Relaxed point defects in La3SbTe3 (P213)

Each is one defect in a periodic cell, named by the atoms that it adds and removes. Nearby atoms may have rearranged, and its site needn't be the most stable one. Unless it was free, the lattice is the bulk crystal's, which may come from another functional.

One Te vacancy (La36Sb12Te35, net moment 0.4 μB), relaxed in r2SCAN+rVV10:
83
Lattice="9.6595 0 -9.6595 0 -9.6595 9.6595 0 0 -28.9786" pbc="T T T"
La 7.204 -1.26 -33.806
La 8.4 -4.828 -31.435
Te 7.975 -1.685 -30.663
La 4.832 -2.456 -30.239
Te 8.95 -5.535 -28.265
La 9.657 -2.367 -27.721
Te 3.143 -3.138 -27.286
Te 6.492 -1.654 -27.315
La 6.088 -4.821 -26.604
Te 6.521 -7.967 -25.835
Sb 8.914 -4.072 -24.898
Te 0.713 -0.71 -24.854
La 7.215 -1.255 -24.154
La 2.374 -3.571 -24.14
Te 5.545 -4.115 -23.434
Sb 4.081 -0.745 -23.391
La 4.838 -7.285 -22.89
Te 8.006 -7.996 -22.487
Te 1.693 -6.516 -22.457
La 8.405 -4.834 -21.764
La 1.257 -0.002 -21.686
Te 1.663 -3.168 -20.973
Te 7.976 -1.683 -21.002
La 4.825 -2.445 -20.574
Sb 5.587 -5.579 -20.064
Te 4.124 -8.946 -20.029
La 7.292 -8.402 -19.322
La 2.455 -6.089 -19.306
Sb 0.749 -8.911 -18.57
Te 8.951 -5.536 -18.594
La 9.635 -2.38 -18.053
Te 3.141 -3.145 -17.619
Te 6.487 -1.652 -17.648
La 6.033 -4.825 -16.969
La 3.571 -9.647 -16.864
La 3.582 -0.007 -16.855
Te 6.514 -7.959 -16.178
Te 3.187 -6.473 -16.132
La 0.013 -7.204 -15.748
La 9.653 -7.195 -15.737
Sb 8.725 -4.085 -15.16
Te 0.725 -0.708 -15.195
La 2.35 -3.627 -14.485
La 7.267 -1.155 -14.506
Sb 4.159 -0.934 -13.744
La 4.834 -7.31 -13.286
Te 8.007 -7.989 -12.832
Te 1.7 -6.519 -12.805
La 8.504 -4.846 -12.052
La 1.267 -0.024 -12.039
Te 7.941 -1.719 -11.379
Te 1.671 -3.173 -11.312
La 4.813 -2.392 -10.815
Sb 5.575 -5.501 -10.594
Te 4.124 -8.935 -10.368
La 7.28 -8.393 -9.684
La 2.464 -6.077 -9.666
Sb 0.761 -8.899 -8.899
Te 8.948 -5.551 -8.916
La 9.655 -2.369 -8.395
Te 6.489 -1.65 -7.989
Te 3.131 -3.143 -7.949
La 6.071 -4.824 -7.323
Te 6.517 -7.949 -6.529
Te 3.167 -6.492 -6.492
Sb 8.896 -4.074 -5.586
Te 0.743 -0.711 -5.551
La 2.337 -3.588 -4.824
Te 5.522 -4.138 -4.138
Sb 4.074 -0.764 -4.074
La 4.836 -7.323 -3.588
Te 8.01 -7.989 -3.171
Te 1.71 -6.529 -3.143
La 1.264 -0.005 -2.369
Te 1.67 -3.171 -1.65
Sb 5.586 -5.586 -0.764
Te 4.109 -8.916 -0.711
La 7.291 -8.395 -0.005
La 2.459 -6.08 0.015
Sb 0.749 -8.911 0.749
La 3.579 -9.644 2.459
Te 3.175 -6.485 3.175
La 0.015 -7.2 3.579
